Relaxed point defects in MgBeSe2 (I-42d)

Each is one defect in a periodic cell, named by the atoms that it adds and removes. Nearby atoms may have rearranged, and its site needn't be the most stable one. Unless it was free, the lattice is the bulk crystal's, which may come from another functional.

Au in place of one Mg atom (AuBe12Mg11Se24, charge +1), loosely relaxed in r2SCAN:
48
Lattice="2.8222 -8.4665 -5.3575 2.8222 8.4665 -5.3575 8.4665 -2.8222 5.3575" pbc="T T T"
Au 5.639 0.014 -10.696
Mg 5.674 -2.778 -8.156
Se 7.025 -1.129 -6.759
Se 4.23 1.145 -6.765
Se 4.274 -4.406 -6.739
Be 5.722 -5.561 -5.455
Mg 2.829 -2.783 -5.368
Mg 8.438 -2.805 -5.423
Be 5.614 -0.001 -5.389
Be 11.204 0.11 -5.296
Mg 8.465 2.844 -5.333
Be 5.715 5.545 -5.278
Se 4.574 -6.996 -4.161
Se 12.347 -4.274 -4.157
Se 10.089 -1.385 -4.058
Se 6.794 1.392 -4.056
Se 6.796 -4.198 -4.033
Se 4.465 -1.385 -3.994
Se 4.495 4.169 -4.017
Be 5.663 -8.506 -2.72
Mg 2.809 -5.663 -2.747
Mg 8.462 -5.614 -2.708
Be 5.629 -2.807 -2.682
Be 11.257 -2.775 -2.746
Mg 8.415 -0.025 -2.691
Be 5.654 2.772 -2.705
Mg 2.801 0 -2.602
Be 11.241 2.823 -2.599
Mg 8.523 5.623 -2.566
Se 7.023 -7.269 -1.385
Se 4.229 -4.003 -1.376
Se 9.887 -3.961 -1.378
Se 7.027 3.942 -1.35
Se 7.049 -1.688 -1.323
Se 9.85 1.607 -1.335
Se 4.27 1.657 -1.337
Se 9.856 -9.51 -1.196
Se 1.451 -1.74 -1.179
Be 8.399 2.73 -0.066
Be 8.472 -2.823 0.014
Mg 11.288 -0.056 -0.005
Mg 5.645 -0.033 0.017
Se 9.616 -6.986 1.371
Se 7.329 -4.225 1.385
Se 4.029 -1.468 1.392
Se 9.618 -1.433 1.388
Se 7.3 1.365 1.384
Be 8.535 0.016 2.725

Au in place of one Mg atom (AuBe12Mg11Se24, charge +3), loosely relaxed in r2SCAN:
48
Lattice="2.8222 -8.4665 -5.3575 2.8222 8.4665 -5.3575 8.4665 -2.8222 5.3575" pbc="T T T"
Au 5.636 0.01 -10.644
Mg 5.708 -2.786 -8.134
Be 8.507 -0.058 -8.034
Se 7.033 -1.114 -6.759
Se 4.252 1.157 -6.767
Se 4.279 -4.397 -6.749
Be 5.738 -5.55 -5.445
Mg 2.837 -2.762 -5.372
Mg 8.438 -2.806 -5.419
Be 5.628 0.014 -5.371
Mg 2.831 2.779 -5.365
Be 11.219 0.107 -5.251
Be 5.727 5.566 -5.23
Se 4.575 -6.998 -4.196
Se 12.363 -4.261 -4.183
Se 10.113 -1.396 -4.074
Se 6.811 1.416 -4.081
Se 6.787 -4.191 -4.034
Se 4.488 -1.375 -4.015
Se 4.519 4.174 -4.031
Mg 2.805 -5.646 -2.741
Mg 8.487 -5.596 -2.725
Be 5.638 -2.786 -2.669
Be 11.263 -2.735 -2.696
Mg 8.426 -0.015 -2.703
Be 5.677 2.775 -2.686
Mg 2.828 0.023 -2.623
Be 11.232 2.831 -2.602
Mg 8.528 5.605 -2.588
Se 7.078 -7.287 -1.413
Se 4.203 -3.954 -1.399
Se 9.902 -3.944 -1.402
Se 9.864 1.617 -1.359
Se 4.281 1.672 -1.351
Se 7.044 3.944 -1.352
Se 7.071 -1.685 -1.346
Se 9.9 -9.534 -1.232
Se 1.435 -1.706 -1.212
Be 8.415 2.713 -0.057
Mg 5.655 -5.614 0
Be 8.48 -2.81 0.018
Mg 5.666 -0.025 -0.004
Se 7.344 -4.226 1.342
Se 9.62 -6.972 1.353
Se 4.039 -1.441 1.375
Se 9.623 -1.426 1.365
Se 7.318 1.361 1.366
Be 8.564 0.022 2.726

Au in place of one Mg atom (AuBe12Mg11Se24, charge -1), loosely relaxed in r2SCAN:
48
Lattice="2.8222 -8.4665 -5.3575 2.8222 8.4665 -5.3575 8.4665 -2.8222 5.3575" pbc="T T T"
Au 5.65 0.002 -10.682
Mg 5.637 -2.768 -8.097
Se 4.259 -4.466 -6.709
Se 7.051 -1.139 -6.706
Se 4.224 1.151 -6.705
Be 5.659 -5.638 -5.36
Mg 2.833 -2.821 -5.36
Mg 8.472 -2.802 -5.378
Be 5.633 -0.001 -5.365
Be 5.641 5.615 -5.387
Se 4.577 -7.022 -3.999
Se 12.362 -4.262 -3.993
Se 6.817 -4.202 -4.025
Se 4.474 -1.39 -4.005
Se 10.132 -1.401 -4.026
Se 6.8 1.413 -4.025
Se 4.482 4.22 -4.023
Be 5.66 -8.46 -2.7
Mg 2.828 -5.705 -2.747
Mg 8.461 -5.637 -2.683
Be 5.632 -2.82 -2.685
Be 11.272 -2.84 -2.688
Mg 8.464 0 -2.682
Be 5.64 2.821 -2.687
Be 11.311 2.808 -2.67
Mg 2.761 0 -2.628
Se 9.856 -9.557 -1.37
Se 4.229 -4.006 -1.37
Se 1.44 -1.736 -1.366
Se 7.048 3.984 -1.353
Se 7.056 -7.297 -1.34
Se 9.858 -3.976 -1.323
Se 7.045 -1.662 -1.338
Se 4.241 1.666 -1.346
Se 9.863 1.666 -1.338
Be 8.479 -8.459 -0.027
Mg 5.641 -5.637 -0.013
Be 8.451 -2.824 0.01
Mg 5.618 -0.016 0.016
Mg 11.281 -0.005 -0.006
Be 8.442 2.829 0.005
Se 9.629 -7.062 1.327
Se 7.316 -4.248 1.34
Se 3.981 -1.454 1.346
Se 9.607 -1.402 1.34
Se 7.285 1.409 1.328
Mg 5.699 -2.815 2.719
Be 8.452 0.016 2.69

Au in place of one Mg atom (AuBe12Mg11Se24, atomic moments summing to 0.7 μB), loosely relaxed in r2SCAN:
48
Lattice="2.8222 -8.4665 -5.3575 2.8222 8.4665 -5.3575 8.4665 -2.8222 5.3575" pbc="T T T"
Au 5.642 0.009 -10.689
Mg 5.651 -2.776 -8.136
Se 4.265 -4.434 -6.726
Se 7.036 -1.138 -6.742
Se 4.224 1.147 -6.739
Be 5.699 -5.589 -5.41
Mg 2.83 -2.801 -5.366
Mg 8.456 -2.804 -5.409
Be 5.624 -0.003 -5.383
Be 5.688 5.573 -5.332
Se 4.583 -7.004 -4.085
Se 12.347 -4.27 -4.082
Se 6.811 -4.192 -4.032
Se 4.47 -1.387 -4.002
Se 10.105 -1.393 -4.043
Se 6.791 1.402 -4.042
Se 4.491 4.193 -4.024
Be 5.658 -8.476 -2.711
Mg 2.824 -5.685 -2.748
Mg 8.461 -5.619 -2.696
Be 5.633 -2.812 -2.684
Be 11.262 -2.809 -2.723
Mg 8.436 -0.012 -2.687
Be 5.642 2.794 -2.695
Mg 2.782 -0.008 -2.612
Be 11.282 2.813 -2.63
Mg 8.526 5.643 -2.593
Se 7.039 -7.277 -1.363
Se 4.236 -4.011 -1.374
Se 7.038 3.96 -1.357
Se 9.855 -9.523 -1.276
Se 9.873 -3.964 -1.349
Se 1.449 -1.742 -1.266
Se 7.049 -1.676 -1.327
Se 9.855 1.638 -1.337
Se 4.255 1.655 -1.339
Be 8.424 -8.401 0.022
Mg 5.644 -5.63 0.013
Be 8.461 -2.826 0.019
Mg 5.632 -0.028 0.02
Mg 11.282 -0.031 -0.008
Be 8.41 2.771 -0.033
Se 9.625 -7.023 1.351
Se 7.32 -4.237 1.373
Se 4.004 -1.46 1.376
Se 9.616 -1.419 1.367
Se 7.289 1.384 1.36
Be 8.494 0.017 2.71

Au in place of one Mg atom (AuBe12Mg11Se24, charge +2, atomic moments summing to 0.7 μB), loosely relaxed in r2SCAN:
48
Lattice="2.8222 -8.4665 -5.3575 2.8222 8.4665 -5.3575 8.4665 -2.8222 5.3575" pbc="T T T"
Au 5.631 0.007 -10.627
Mg 5.685 -2.789 -8.137
Be 8.49 -0.052 -8.047
Se 7.023 -1.128 -6.755
Se 4.234 1.146 -6.762
Se 4.267 -4.408 -6.742
Be 5.727 -5.554 -5.454
Mg 2.829 -2.776 -5.37
Mg 8.431 -2.811 -5.418
Be 5.615 0.002 -5.379
Be 11.211 0.095 -5.264
Be 5.707 5.561 -5.245
Se 4.575 -6.995 -4.171
Se 12.343 -4.277 -4.165
Se 10.096 -1.398 -4.06
Se 6.796 1.399 -4.064
Se 6.785 -4.2 -4.029
Se 4.47 -1.384 -4.003
Se 4.497 4.17 -4.022
Mg 2.798 -5.656 -2.733
Mg 8.47 -5.606 -2.716
Be 5.626 -2.799 -2.677
Be 11.254 -2.761 -2.714
Mg 8.413 -0.024 -2.694
Be 5.657 2.77 -2.697
Mg 2.812 0.012 -2.618
Be 11.224 2.821 -2.606
Mg 8.515 5.605 -2.582
Se 7.052 -7.285 -1.396
Se 4.205 -3.976 -1.383
Se 9.889 -3.958 -1.384
Se 7.052 -1.691 -1.335
Se 9.852 1.609 -1.343
Se 4.269 1.66 -1.343
Se 7.027 3.939 -1.348
Se 9.877 -9.534 -1.219
Se 1.43 -1.72 -1.201
Be 8.396 2.713 -0.064
Mg 5.641 -5.624 0.017
Be 8.469 -2.818 0.014
Mg 11.287 -0.054 -0.006
Mg 5.651 -0.033 0.002
Se 9.616 -6.984 1.363
Se 7.329 -4.229 1.363
Se 4.026 -1.453 1.386
Se 9.617 -1.435 1.375
Se 7.298 1.358 1.378
Be 8.547 0.014 2.718
